Relaxed crystal structures

CuSe (Cmcm), relaxed in r2SCAN:
{"group": "Cmcm", "cell": {"a": 3.922, "b": 7.005, "c": 17.136}, "sites": [["Cu", "4c", 0, 0.0808, 0.25], ["Cu", "8f", 0, 0.152, 0.611], ["Se", "4c", 0, 0.7546, 0.25], ["Se", "8f", 0, 0.4845, 0.5699]]}

Zr4CoCu3 (Pmm2), relaxed in r2SCAN:
{"group": "Pmm2", "cell": {"a": 3.264, "b": 4.161, "c": 10.175}, "sites": [["Zr", "1a", 0, 0, 0], ["Zr", "1b", 0, 0.5, 0.2985], ["Zr", "1c", 0.5, 0, 0.5177], ["Zr", "1d", 0.5, 0.5, 0.7938], ["Co", "1a", 0, 0, 0.7342], ["Cu", "1b", 0, 0.5, 0.5759], ["Cu", "1c", 0.5, 0, 0.2264], ["Cu", "1d", 0.5, 0.5, 0.0776]]}

Zr4CoCu3 (P4/mmm), relaxed in r2SCAN:
{"group": "P4/mmm", "cell": {"a": 3.232, "c": 13.106}, "sites": [["Co", "1a", 0, 0, 0], ["Cu", "1b", 0, 0, 0.5], ["Cu", "2g", 0, 0, 0.2462], ["Zr", "2h", 0.5, 0.5, 0.121], ["Zr", "2h", 0.5, 0.5, 0.3738]]}

Zr2CuAs (P21/m), relaxed in r2SCAN:
{"group": "P2_1/m", "cell": {"a": 5.367, "b": 3.739, "c": 7.669, "beta": 110.47}, "sites": [["Zr", "2e", 0.2065, 0.25, 0.4293], ["Zr", "2e", 0.2083, 0.25, 0.9258], ["Cu", "2e", 0.6567, 0.25, 0.2887], ["As", "2e", 0.6532, 0.25, 0.7892]]}

TbCuSb2 (P4/nmm), relaxed in r2SCAN:
{"group": "P4/nmm", "origin": 2, "cell": {"a": 4.257, "c": 10.094}, "sites": [["Tb", "2c", 0.25, 0.25, 0.2527], ["Cu", "2a", 0.75, 0.25, 0], ["Sb", "2b", 0.75, 0.25, 0.5], ["Sb", "2c", 0.25, 0.25, 0.8432]]}

TaCuGe2 (P4/nmm), relaxed in r2SCAN:
{"group": "P4/nmm", "origin": 2, "cell": {"a": 3.672, "c": 8.933}, "sites": [["Ta", "2c", 0.25, 0.25, 0.2723], ["Cu", "2a", 0.75, 0.25, 0], ["Ge", "2b", 0.75, 0.25, 0.5], ["Ge", "2c", 0.25, 0.25, 0.8164]]}
